Relaxed structures from a DFT study of Cl substituting for Ni at the Σ5 (210)[001] symmetric tilt grain boundary in fluorite NiSi2

They can include metastable forms and reference structures, such as a clean host or a free molecule. Learned potentials proposed many of the starting structures, and made any amorphous part.

A slab (84 Ni and 168 Si atoms), relaxed in r2SCAN with the first 42 atoms held:
252
Lattice="10.7722 0 0 5.3861 12.0437 0 0 0 38.74" pbc="T T F"
Si 4.012 5.509 17.195
Si 6.872 5.541 17.186
Si 9.374 5.605 17.165
Si 12.158 5.59 17.237
Si 12.091 11.531 17.195
Si 6.681 11.626 17.165
Si 9.465 11.612 17.237
Si 14.951 11.562 17.186
Ni 5.518 3.776 17.561
Ni 10.69 3.77 17.592
Ni 7.997 9.792 17.592
Ni 13.597 9.798 17.561
Si 9.658 1.778 18.172
Si 6.965 7.8 18.172
Si 6.601 1.78 18.279
Si 3.908 7.803 18.279
Si 2.777 2.06 18.673
Si 10.856 8.082 18.673
Si 12.164 4.05 19.293
Si 4.039 4.059 19.288
Ni 2.717 5.968 19.281
Si 9.471 10.072 19.293
Si 12.118 10.081 19.288
Ni 10.796 11.989 19.281
Si 9.286 4.133 19.361
Si 6.593 10.155 19.361
Si 6.804 3.947 19.474
Si 14.883 9.969 19.474
Ni 10.624 0.05 19.753
Ni 7.931 6.073 19.753
Si 1.223 1.742 20.458
Si 4.324 1.721 20.476
Ni 6.716 1.801 20.549
Si 9.167 1.834 20.487
Si 12.403 7.743 20.476
Ni 4.023 7.823 20.549
Si 9.302 7.764 20.458
Si 6.474 7.856 20.487
Ni 10.736 3.636 21.116
Ni 8.043 9.658 21.116
Ni 5.267 3.76 21.173
Ni 13.346 9.782 21.173
Si 9.517 1.739 6.508
Si 6.825 7.761 6.508
Si 1.121 2.017 6.763
Si 9.201 8.038 6.763
Ni 8.138 5.953 7.137
Ni 5.445 11.976 7.137
Si 9.698 4.136 7.478
Si 6.623 4.196 7.548
Si 7.005 10.158 7.478
Si 14.703 10.218 7.549
Si 4.1 4.178 7.63
Si 12.179 10.2 7.63
Ni 12.173 4.11 7.698
Ni 9.479 10.131 7.698
Ni 8.036 2.371 8.143
Ni 5.343 8.393 8.143
Ni 2.887 2.254 8.203
Ni 10.966 8.276 8.203
Si 4.14 0.37 8.55
Si 12.219 6.391 8.55
Si 6.697 0.511 8.589
Si 4.004 6.533 8.589
Si 1.442 0.541 8.798
Si 9.408 0.558 8.765
Si 6.715 6.58 8.765
Si 9.521 6.563 8.798
Ni 5.394 4.84 9.513
Ni 10.762 4.782 9.516
Ni 8.069 10.804 9.516
Ni 13.473 10.861 9.513
Si 1.409 3.007 9.841
Si 9.488 9.028 9.841
Si 6.737 3.007 9.899
Si 9.412 2.984 9.894
Si 4.044 9.029 9.899
Si 6.719 9.006 9.894
Si 4.094 2.992 9.952
Si 12.173 9.014 9.952
Ni 5.423 1.169 10.507
Ni 13.502 7.191 10.507
Ni 10.792 1.21 10.558
Ni 8.099 7.232 10.558
Si 4.044 5.434 11.185
Si 6.761 5.443 11.184
Si 9.428 5.427 11.175
Si 12.161 5.429 11.154
Si 6.735 11.449 11.175
Si 9.468 11.451 11.155
Si 12.123 11.456 11.185
Si 14.84 11.464 11.185
Ni 8.085 3.613 11.747
Ni 5.392 9.634 11.748
Ni 2.723 3.621 11.784
Ni 10.802 9.643 11.784
Si 1.362 1.84 12.322
Si 4.072 1.803 12.291
Si 6.748 1.801 12.296
Si 9.443 1.827 12.323
Si 4.055 7.822 12.296
Si 6.75 7.849 12.323
Si 12.151 7.825 12.291
Si 9.441 7.862 12.322
Ni 2.72 0.043 12.957
Ni 8.092 0.036 12.978
Ni 5.399 6.058 12.978
Ni 10.799 6.064 12.957
Si 6.737 4.249 13.523
Si 9.455 4.261 13.517
Si 6.761 10.283 13.517
Si 14.816 10.271 13.523
Si 4.058 4.247 13.581
Si 12.136 4.255 13.565
Si 9.443 10.278 13.565
Si 12.137 10.27 13.581
Ni 5.41 2.418 14.077
Ni 10.777 2.452 14.102
Ni 13.489 8.441 14.076
Ni 8.084 8.474 14.102
Si 1.379 0.691 14.747
Si 9.43 0.666 14.745
Si 6.737 6.688 14.745
Si 9.458 6.713 14.746
Si 6.757 0.647 14.756
Si 4.039 0.672 14.778
Si 4.063 6.668 14.755
Si 12.118 6.694 14.777
Ni 8.098 4.904 15.271
Ni 5.405 10.926 15.271
Ni 2.702 4.897 15.369
Ni 10.781 10.919 15.37
Si 4.079 3.053 15.941
Si 6.773 3.056 15.857
Si 9.422 3.098 15.859
Si 4.08 9.078 15.856
Si 6.729 9.12 15.859
Si 12.159 9.075 15.94
Si 12.106 3.087 15.955
Si 9.412 9.109 15.955
Ni 2.688 1.305 16.555
Ni 8.096 1.273 16.565
Ni 5.403 7.295 16.565
Ni 10.767 7.327 16.555
Si 12.156 5.449 21.511
Si 4.003 5.648 21.491
Si 9.466 11.471 21.507
Si 12.082 11.67 21.487
Si 9.383 5.471 21.584
Si 6.691 11.493 21.586
Si 6.707 5.466 21.662
Si 14.793 11.485 21.666
Ni 2.719 1.214 22.198
Ni 10.793 7.24 22.192
Ni 8.161 1.228 22.424
Ni 5.463 7.253 22.425
Si 1.359 3.012 22.841
Si 6.722 3.002 22.78
Si 9.434 9.034 22.845
Si 14.8 9.028 22.786
Si 4.018 3.034 22.879
Si 9.464 3.027 22.933
Si 6.77 9.05 22.935
Si 12.096 9.054 22.878
Ni 8.095 4.832 23.431
Ni 2.673 4.869 23.371
Ni 5.413 10.854 23.441
Ni 10.754 10.889 23.366
Si 1.389 0.597 24.018
Si 4.038 0.618 24.012
Si 9.459 6.617 24.004
Si 12.113 6.644 24.001
Si 6.742 0.591 24.078
Si 9.479 0.595 24.109
Si 4.045 6.615 24.081
Si 6.779 6.615 24.11
Ni 5.393 2.393 24.647
Ni 10.858 2.391 24.687
Ni 8.153 8.411 24.695
Ni 13.464 8.417 24.651
Si 4.056 4.212 25.193
Si 6.744 4.183 25.229
Si 9.459 4.188 25.225
Si 12.162 4.22 25.23
Si 6.763 10.213 25.245
Si 9.463 10.245 25.219
Si 12.13 10.242 25.2
Si 14.823 10.205 25.232
Ni 10.784 6.001 25.766
Ni 8.102 12.023 25.795
Ni 5.397 5.983 25.872
Ni 13.483 12.005 25.87
Si 4.074 1.762 26.445
Si 12.12 7.788 26.432
Si 1.409 1.769 26.467
Si 6.743 1.772 26.459
Si 9.466 1.757 26.457
Si 4.039 7.802 26.462
Si 6.752 7.784 26.463
Si 9.472 7.784 26.468
Ni 2.764 3.573 27.005
Ni 8.114 3.551 26.995
Ni 5.403 9.578 27.017
Ni 10.813 9.608 27
Si 9.436 5.393 27.587
Si 12.143 5.377 27.565
Si 6.743 11.401 27.607
Si 9.457 11.399 27.586
Si 6.767 5.345 27.668
Si 4.07 5.36 27.665
Si 12.156 11.38 27.671
Si 14.856 11.393 27.676
Ni 5.407 1.139 28.22
Ni 10.827 1.149 28.207
Ni 8.091 7.155 28.202
Ni 13.425 7.184 28.198
Si 1.381 2.958 28.848
Si 9.446 8.942 28.829
Si 4.062 2.943 28.899
Si 6.781 2.948 28.913
Si 9.458 2.918 28.853
Si 6.745 8.931 28.873
Si 4.082 8.987 28.947
Si 12.142 8.992 28.87
Ni 10.794 4.761 29.218
Ni 8.099 10.767 29.263
Ni 5.436 4.725 29.38
Ni 13.512 10.782 29.398
Si 4.007 6.577 29.877
Si 3.964 0.513 29.991
Si 6.84 0.525 30.022
Si 9.517 0.511 30.1
Si 6.892 6.497 30.142
Si 1.273 0.431 30.234
Si 9.351 6.409 30.186
Si 12.302 6.451 30.304
Ni 10.75 8.208 30.542
Ni 8.177 2.33 30.61
Ni 2.651 2.36 30.646
Ni 5.465 8.266 30.631
Si 9.573 4.119 31.151
Si 12.006 4.147 31.162
Si 6.892 10.073 31.2
Si 9.382 10.091 31.177
Si 12.129 10.118 31.211
Si 4.579 3.726 31.383
Ni 5.193 5.872 31.567
Ni 10.761 11.914 31.602
Si 6.415 1.969 32.002
Si 3.811 7.496 32.133
Si 4.059 1.56 32.319
Si 12.31 8.007 32.319

A slab (1 Cl, 83 Ni and 168 Si atoms), relaxed in r2SCAN with the first 42 atoms held:
252
Lattice="10.7722 0 0 5.3861 12.0437 0 0 0 38.74" pbc="T T F"
Si 4.012 5.509 17.195
Si 6.872 5.541 17.186
Si 9.374 5.605 17.165
Si 12.158 5.59 17.237
Si 12.091 11.531 17.195
Si 6.681 11.626 17.165
Si 9.465 11.612 17.237
Si 14.951 11.562 17.186
Ni 5.518 3.776 17.561
Ni 10.69 3.77 17.592
Ni 7.997 9.792 17.592
Ni 13.597 9.798 17.561
Si 9.658 1.778 18.172
Si 6.965 7.8 18.172
Si 6.601 1.78 18.279
Si 3.908 7.803 18.279
Si 2.777 2.06 18.673
Si 10.856 8.082 18.673
Si 12.164 4.05 19.293
Si 4.039 4.059 19.288
Ni 2.717 5.968 19.281
Si 9.471 10.072 19.293
Si 12.118 10.081 19.288
Ni 10.796 11.989 19.281
Si 9.286 4.133 19.361
Si 6.593 10.155 19.361
Si 6.804 3.947 19.474
Si 14.883 9.969 19.474
Ni 10.624 0.05 19.753
Ni 7.931 6.073 19.753
Si 1.223 1.742 20.458
Si 4.324 1.721 20.476
Ni 6.716 1.801 20.549
Si 9.167 1.834 20.487
Si 12.403 7.743 20.476
Ni 4.023 7.823 20.549
Si 9.302 7.764 20.458
Si 6.474 7.856 20.487
Ni 10.736 3.636 21.116
Ni 8.043 9.658 21.116
Ni 5.267 3.76 21.173
Ni 13.346 9.782 21.173
Cl 6.798 4.908 5.591
Si 9.375 1.704 6.444
Si 7.277 8.196 6.564
Si 11.706 2.155 6.845
Ni 10.736 0.031 7.157
Ni 10.667 11.144 7.325
Si 6.316 3.872 7.351
Si 9.909 3.883 7.473
Si 9.005 9.691 7.504
Si 3.952 4.174 7.648
Si 12.484 9.981 7.572
Si 14.824 10.191 7.587
Si 6.627 10.27 7.617
Ni 12.276 4.213 7.716
Ni 7.94 2.404 8.122
Ni 5.418 8.383 8.194
Ni 10.88 8.394 8.198
Ni 2.779 2.257 8.253
Si 12.212 6.483 8.539
Si 4.057 0.428 8.648
Si 6.69 0.433 8.566
Si 3.987 6.595 8.554
Si 6.899 6.641 8.644
Si 9.391 6.624 8.643
Si 1.429 0.52 8.796
Si 9.3 0.601 8.775
Ni 5.493 4.894 9.34
Ni 10.712 4.818 9.461
Ni 8.049 10.735 9.488
Ni 13.534 10.807 9.519
Si 4.13 3.019 9.899
Si 6.738 3.016 9.928
Si 9.383 2.975 9.887
Si 12.126 3.045 9.87
Si 4.087 8.986 9.949
Si 9.472 8.975 9.946
Si 6.696 8.969 9.998
Si 12.156 9.007 9.952
Ni 5.423 1.181 10.502
Ni 10.78 1.194 10.544
Ni 13.483 7.188 10.504
Ni 8.103 7.236 10.616
Si 4.097 5.449 11.088
Si 6.755 5.442 11.136
Si 12.13 5.435 11.12
Si 9.456 11.445 11.126
Si 9.43 5.439 11.152
Si 6.721 11.425 11.185
Si 14.846 11.447 11.21
Si 12.132 11.452 11.15
Ni 2.753 3.639 11.722
Ni 8.086 3.614 11.75
Ni 5.381 9.618 11.817
Ni 10.802 9.656 11.793
Si 1.376 1.845 12.294
Si 4.074 1.807 12.285
Si 6.743 1.804 12.295
Si 9.436 1.823 12.318
Si 4.03 7.804 12.31
Si 12.153 7.823 12.296
Si 6.748 7.838 12.361
Si 9.452 7.86 12.356
Ni 2.72 0.042 12.942
Ni 5.392 6.041 12.947
Ni 8.081 0.038 12.973
Ni 10.806 6.061 12.952
Si 6.736 4.246 13.516
Si 9.455 4.266 13.507
Si 12.16 4.263 13.539
Si 6.766 10.284 13.541
Si 14.801 10.272 13.548
Si 4.05 4.247 13.561
Si 9.442 10.28 13.575
Si 12.132 10.276 13.589
Ni 5.403 2.423 14.074
Ni 10.796 2.457 14.076
Ni 13.473 8.44 14.089
Ni 8.094 8.47 14.123
Si 1.383 0.694 14.744
Si 9.432 0.673 14.736
Si 4.061 6.661 14.742
Si 6.73 6.677 14.733
Si 6.75 0.649 14.753
Si 4.037 0.674 14.77
Si 9.465 6.703 14.753
Si 12.115 6.688 14.784
Ni 8.097 4.901 15.269
Ni 5.404 10.935 15.283
Ni 2.703 4.894 15.366
Ni 10.778 10.923 15.376
Si 9.43 3.099 15.847
Si 4.079 3.056 15.937
Si 6.77 3.057 15.853
Si 12.107 3.087 15.95
Si 4.077 9.077 15.858
Si 6.728 9.121 15.865
Si 12.153 9.074 15.946
Si 9.417 9.109 15.966
Ni 2.689 1.305 16.554
Ni 8.1 1.276 16.558
Ni 5.402 7.293 16.556
Ni 10.767 7.324 16.561
Si 12.157 5.449 21.507
Si 4.002 5.647 21.487
Si 9.464 11.47 21.507
Si 12.081 11.669 21.486
Si 9.384 5.472 21.585
Si 6.691 11.493 21.585
Si 6.712 5.464 21.665
Si 14.791 11.485 21.666
Ni 2.716 1.215 22.197
Ni 10.795 7.237 22.196
Ni 8.157 1.228 22.424
Ni 5.464 7.25 22.425
Si 1.356 3.011 22.842
Si 6.722 3.004 22.782
Si 9.435 9.033 22.842
Si 14.801 9.027 22.782
Si 4.016 3.032 22.877
Si 9.463 3.026 22.933
Si 6.77 9.048 22.934
Si 12.095 9.054 22.876
Ni 8.104 4.831 23.442
Ni 2.672 4.867 23.364
Ni 5.412 10.853 23.442
Ni 10.752 10.889 23.363
Si 1.389 0.596 24.016
Si 4.038 0.619 24.006
Si 9.468 6.617 24.016
Si 12.117 6.641 24.006
Si 6.737 0.591 24.078
Si 9.473 0.591 24.109
Si 4.043 6.612 24.078
Si 6.78 6.613 24.109
Ni 5.387 2.394 24.643
Ni 13.466 8.416 24.643
Ni 10.85 2.389 24.69
Ni 8.158 8.41 24.69
Si 4.049 4.213 25.195
Si 6.739 4.181 25.232
Si 9.46 4.191 25.241
Si 12.161 4.219 25.22
Si 6.768 10.213 25.241
Si 9.468 10.241 25.22
Si 12.128 10.234 25.195
Si 14.819 10.202 25.231
Ni 10.803 6.004 25.789
Ni 8.11 12.026 25.789
Ni 5.393 5.978 25.869
Ni 13.472 12 25.868
Si 4.072 1.769 26.445
Si 12.151 7.79 26.445
Si 1.395 1.757 26.467
Si 6.737 1.776 26.457
Si 9.444 1.756 26.451
Si 4.044 7.798 26.458
Si 6.751 7.777 26.451
Si 9.474 7.778 26.467
Ni 2.746 3.576 27.003
Ni 8.096 3.55 27.009
Ni 5.403 9.572 27.008
Ni 10.825 9.598 27.003
Si 9.424 5.38 27.587
Si 12.162 5.386 27.581
Si 6.731 11.402 27.586
Si 9.47 11.407 27.581
Si 6.749 5.339 27.677
Si 4.069 5.362 27.678
Si 12.148 11.384 27.678
Si 14.828 11.361 27.677
Ni 10.785 1.12 28.19
Ni 5.409 1.158 28.22
Ni 8.092 7.141 28.191
Ni 13.488 7.18 28.22
Si 1.337 2.936 28.802
Si 9.416 8.957 28.802
Si 4.051 2.943 28.889
Si 9.451 2.912 28.852
Si 6.758 8.934 28.852
Si 12.13 8.965 28.889
Si 6.771 2.966 28.96
Si 4.077 8.988 28.96
Ni 10.788 4.751 29.221
Ni 8.095 10.773 29.22
Ni 5.402 4.742 29.411
Ni 13.481 10.763 29.41
Si 3.985 0.489 29.995
Si 6.826 0.529 30.021
Si 12.064 6.511 29.995
Si 4.132 6.55 30.021
Si 9.498 0.49 30.104
Si 6.805 6.512 30.104
Si 1.238 0.382 30.211
Si 9.317 6.403 30.211
Ni 2.581 2.252 30.549
Ni 10.66 8.274 30.549
Ni 8.193 2.322 30.626
Ni 5.5 8.344 30.626
Si 9.596 4.099 31.178
Si 12.043 4.113 31.16
Si 6.903 10.121 31.178
Si 9.35 10.135 31.16
Si 4.048 4.039 31.253
Si 12.127 10.061 31.253
Ni 2.7 5.902 31.626
Ni 10.78 11.924 31.625
Si 6.528 1.871 32.074
Si 3.835 7.893 32.074
Si 4.156 1.773 32.236
Si 12.235 7.795 32.237

A slab (84 Ni and 168 Si atoms), relaxed in r2SCAN with the first 42 atoms held:
252
Lattice="10.7722 0 0 5.3861 12.0437 0 0 0 38.74" pbc="T T F"
Si 4.012 5.509 17.195
Si 6.872 5.541 17.186
Si 9.374 5.605 17.165
Si 12.158 5.59 17.237
Si 12.091 11.531 17.195
Si 6.681 11.626 17.165
Si 9.465 11.612 17.237
Si 14.951 11.562 17.186
Ni 5.518 3.776 17.561
Ni 10.69 3.77 17.592
Ni 7.997 9.792 17.592
Ni 13.597 9.798 17.561
Si 9.658 1.778 18.172
Si 6.965 7.8 18.172
Si 6.601 1.78 18.279
Si 3.908 7.803 18.279
Si 2.777 2.06 18.673
Si 10.856 8.082 18.673
Si 12.164 4.05 19.293
Si 4.039 4.059 19.288
Ni 2.717 5.968 19.281
Si 9.471 10.072 19.293
Si 12.118 10.081 19.288
Ni 10.796 11.989 19.281
Si 9.286 4.133 19.361
Si 6.593 10.155 19.361
Si 6.804 3.947 19.474
Si 14.883 9.969 19.474
Ni 10.624 0.05 19.753
Ni 7.931 6.073 19.753
Si 1.223 1.742 20.458
Si 4.324 1.721 20.476
Ni 6.716 1.801 20.549
Si 9.167 1.834 20.487
Si 12.403 7.743 20.476
Ni 4.023 7.823 20.549
Si 9.302 7.764 20.458
Si 6.474 7.856 20.487
Ni 10.736 3.636 21.116
Ni 8.043 9.658 21.116
Ni 5.267 3.76 21.173
Ni 13.346 9.782 21.173
Si 9.373 1.735 6.471
Si 7.206 7.823 6.609
Si 11.714 2.192 6.788
Ni 10.761 0.037 7.111
Ni 8.096 5.696 7.18
Si 8.922 9.366 7.321
Si 9.786 4.065 7.432
Si 6.477 4.134 7.544
Si 6.639 10.193 7.482
Si 12.451 10.019 7.582
Si 14.806 10.216 7.558
Si 4.007 4.238 7.657
Ni 12.222 4.24 7.694
Ni 10.45 10.933 7.685
Ni 2.781 2.34 8.224
Ni 7.941 2.352 8.16
Ni 5.381 8.375 8.169
Ni 10.908 8.414 8.197
Si 6.653 0.428 8.598
Si 12.158 6.472 8.562
Si 3.994 6.571 8.604
Si 1.447 0.549 8.739
Si 4.08 0.6 8.682
Si 9.485 6.623 8.678
Si 9.352 0.586 8.761
Si 6.733 6.548 8.754
Ni 8.172 10.745 9.31
Ni 5.354 4.844 9.529
Ni 10.746 4.796 9.503
Ni 13.542 10.83 9.514
Si 1.373 3.042 9.885
Si 6.7 3.023 9.916
Si 9.395 2.981 9.873
Si 4.076 8.992 9.927
Si 6.751 9.004 9.905
Si 9.48 8.966 9.915
Si 4.062 3.002 9.969
Si 12.171 9.02 9.958
Ni 5.409 1.194 10.542
Ni 10.814 1.19 10.527
Ni 13.468 7.196 10.513
Ni 8.092 7.22 10.578
Si 6.791 11.418 11.079
Si 9.454 11.435 11.099
Si 4.021 5.447 11.202
Si 6.749 5.437 11.182
Si 9.424 5.43 11.154
Si 12.136 5.428 11.155
Si 12.131 11.453 11.152
Si 14.866 11.46 11.195
Ni 8.09 3.609 11.742
Ni 5.431 9.638 11.749
Ni 2.713 3.619 11.8
Ni 10.79 9.648 11.784
Si 1.355 1.831 12.316
Si 4.067 1.81 12.321
Si 6.746 1.81 12.308
Si 9.449 1.817 12.298
Si 4.057 7.828 12.294
Si 6.758 7.842 12.34
Si 12.141 7.827 12.301
Si 9.438 7.853 12.342
Ni 2.714 0.024 12.91
Ni 8.086 0.035 12.963
Ni 5.396 6.059 12.983
Ni 10.795 6.063 12.961
Si 6.738 4.247 13.52
Si 9.451 4.261 13.511
Si 6.767 10.281 13.524
Si 14.828 10.275 13.514
Si 4.054 4.247 13.587
Si 12.127 4.253 13.571
Si 9.441 10.277 13.568
Si 12.133 10.275 13.575
Ni 5.412 2.426 14.094
Ni 10.767 2.443 14.093
Ni 13.492 8.45 14.07
Ni 8.092 8.47 14.118
Si 1.377 0.681 14.725
Si 9.423 0.661 14.742
Si 6.735 6.686 14.749
Si 6.759 0.647 14.752
Si 4.036 0.668 14.757
Si 4.061 6.671 14.759
Si 9.459 6.707 14.757
Si 12.121 6.697 14.777
Ni 8.095 4.901 15.273
Ni 5.402 10.926 15.275
Ni 2.698 4.898 15.372
Ni 10.781 10.923 15.368
Si 4.079 3.057 15.945
Si 6.774 3.055 15.862
Si 9.421 3.094 15.856
Si 4.079 9.078 15.856
Si 6.729 9.121 15.862
Si 12.16 9.079 15.936
Si 12.101 3.085 15.95
Si 9.418 9.111 15.962
Ni 2.687 1.302 16.541
Ni 8.097 1.27 16.567
Ni 5.401 7.296 16.568
Ni 10.772 7.328 16.556
Si 12.157 5.449 21.508
Si 4.002 5.648 21.487
Si 9.464 11.47 21.507
Si 12.081 11.669 21.487
Si 9.384 5.472 21.585
Si 6.691 11.493 21.585
Si 6.712 5.464 21.665
Si 14.791 11.485 21.666
Ni 2.716 1.216 22.195
Ni 10.795 7.237 22.197
Ni 8.157 1.229 22.425
Ni 5.464 7.25 22.425
Si 1.356 3.011 22.843
Si 6.722 3.004 22.782
Si 9.435 9.033 22.842
Si 14.801 9.027 22.782
Si 4.016 3.033 22.877
Si 9.463 3.026 22.933
Si 6.771 9.048 22.934
Si 12.095 9.055 22.876
Ni 8.104 4.831 23.442
Ni 2.673 4.867 23.364
Ni 5.412 10.854 23.442
Ni 10.752 10.889 23.364
Si 1.389 0.596 24.016
Si 4.038 0.62 24.006
Si 9.468 6.618 24.016
Si 12.117 6.642 24.006
Si 6.736 0.591 24.078
Si 9.473 0.591 24.109
Si 4.044 6.613 24.079
Si 6.78 6.613 24.109
Ni 5.387 2.395 24.643
Ni 13.466 8.416 24.643
Ni 10.85 2.389 24.691
Ni 8.157 8.41 24.691
Si 4.049 4.213 25.195
Si 6.739 4.181 25.232
Si 9.46 4.191 25.241
Si 12.161 4.219 25.221
Si 6.768 10.213 25.241
Si 9.468 10.241 25.221
Si 12.128 10.235 25.195
Si 14.819 10.203 25.232
Ni 10.803 6.004 25.789
Ni 8.11 12.026 25.789
Ni 5.393 5.978 25.869
Ni 13.472 12 25.869
Si 4.072 1.769 26.445
Si 12.151 7.791 26.445
Si 1.395 1.757 26.468
Si 6.737 1.776 26.458
Si 9.444 1.756 26.452
Si 4.044 7.798 26.458
Si 6.751 7.778 26.452
Si 9.474 7.779 26.468
Ni 2.746 3.577 27.003
Ni 8.096 3.55 27.009
Ni 5.403 9.572 27.009
Ni 10.825 9.598 27.003
Si 9.424 5.381 27.587
Si 12.162 5.386 27.581
Si 6.731 11.403 27.587
Si 9.47 11.408 27.581
Si 6.749 5.339 27.678
Si 4.069 5.363 27.678
Si 12.148 11.384 27.678
Si 14.828 11.361 27.677
Ni 10.785 1.12 28.191
Ni 5.409 1.159 28.22
Ni 8.092 7.142 28.191
Ni 13.488 7.181 28.22
Si 1.337 2.936 28.802
Si 9.416 8.958 28.802
Si 4.051 2.943 28.889
Si 9.451 2.913 28.852
Si 6.758 8.934 28.852
Si 12.13 8.965 28.889
Si 6.77 2.967 28.96
Si 4.077 8.989 28.96
Ni 10.788 4.751 29.221
Ni 8.095 10.773 29.22
Ni 5.402 4.742 29.411
Ni 13.481 10.764 29.411
Si 3.985 0.49 29.995
Si 6.825 0.529 30.021
Si 12.064 6.512 29.996
Si 4.132 6.551 30.021
Si 9.498 0.49 30.105
Si 6.805 6.512 30.105
Si 1.238 0.382 30.211
Si 9.318 6.404 30.211
Ni 2.581 2.253 30.549
Ni 10.661 8.275 30.549
Ni 8.193 2.323 30.626
Ni 5.5 8.345 30.626
Si 9.596 4.1 31.179
Si 12.043 4.114 31.161
Si 6.903 10.121 31.179
Si 9.35 10.136 31.16
Si 4.048 4.039 31.254
Si 12.127 10.061 31.254
Ni 2.7 5.903 31.626
Ni 10.78 11.925 31.626
Si 6.528 1.872 32.074
Si 3.835 7.894 32.074
Si 4.156 1.774 32.237
Si 12.235 7.796 32.237
